Relaxed structures from a DFT study of one Cs atom on free-standing monolayer h-BN with a single B vacancy

They can include metastable forms and reference structures, such as a clean host or a free molecule. Learned potentials proposed many of the starting structures, and made any amorphous part.

A slab (B35CsN36), relaxed in r2SCAN+rVV10:
72
Lattice="14.9964 0 0 -7.4982 12.9873 0 0 0 14" pbc="T T F"
B 4.999 0 5.609
B 7.497 0 5.573
B 9.994 0.001 5.608
N 5 1.444 5.609
N 7.496 1.443 5.577
N 9.993 1.444 5.609
B 3.749 2.166 5.634
B 6.247 2.165 5.583
B 8.745 2.165 5.584
B 11.244 2.166 5.635
N 3.75 3.61 5.609
N 6.247 3.608 5.579
N 8.745 3.608 5.581
N 11.243 3.61 5.613
B -0.002 4.33 5.63
B 2.499 4.331 5.609
B 4.998 4.33 5.583
B 7.496 4.329 5.575
B 9.995 4.33 5.587
B 12.494 4.331 5.613
N -2.501 5.774 5.584
N -0.002 5.775 5.586
N 2.498 5.774 5.579
N 4.997 5.772 5.578
N 7.496 5.771 5.581
N 9.996 5.772 5.582
B -1.251 6.495 5.575
B 1.248 6.494 5.572
B 3.747 6.494 5.574
B 6.247 6.493 5.585
B 8.746 6.493 5.587
B 11.246 6.494 5.579
N -3.749 7.936 5.584
N -1.251 7.937 5.564
N 1.247 7.937 5.562
N 3.746 7.936 5.579
N 6.246 7.933 5.611
N 8.747 7.933 5.614
B -2.501 8.658 5.575
B -0.002 8.658 5.559
B 2.497 8.658 5.571
B 4.997 8.656 5.609
B 7.497 8.656 5.637
B 9.997 8.656 5.614
N -2.499 10.1 5.587
N -0.002 10.101 5.562
N 2.496 10.1 5.583
B -3.75 10.822 5.631
B -1.251 10.822 5.572
B 1.248 10.822 5.57
B 3.747 10.822 5.628
N -1.25 12.265 5.579
N 1.246 12.265 5.578
B 2.491 0.004 5.731
B 12.501 0.004 5.729
N 2.506 1.448 5.707
N 12.486 1.448 5.707
B 1.248 2.158 5.729
B 13.744 2.158 5.73
N -1.255 3.616 5.656
N 1.251 3.616 5.654
N -4.995 10.094 5.657
N 4.991 10.094 5.653
N 7.497 10.091 5.71
B 6.253 10.826 5.73
B 8.74 10.826 5.733
N -3.742 12.264 5.655
N 3.739 12.265 5.653
N -0.002 1.532 5.896
N -6.175 12.222 5.9
N 6.17 12.222 5.896
Cs 14.99 0.001 8.441
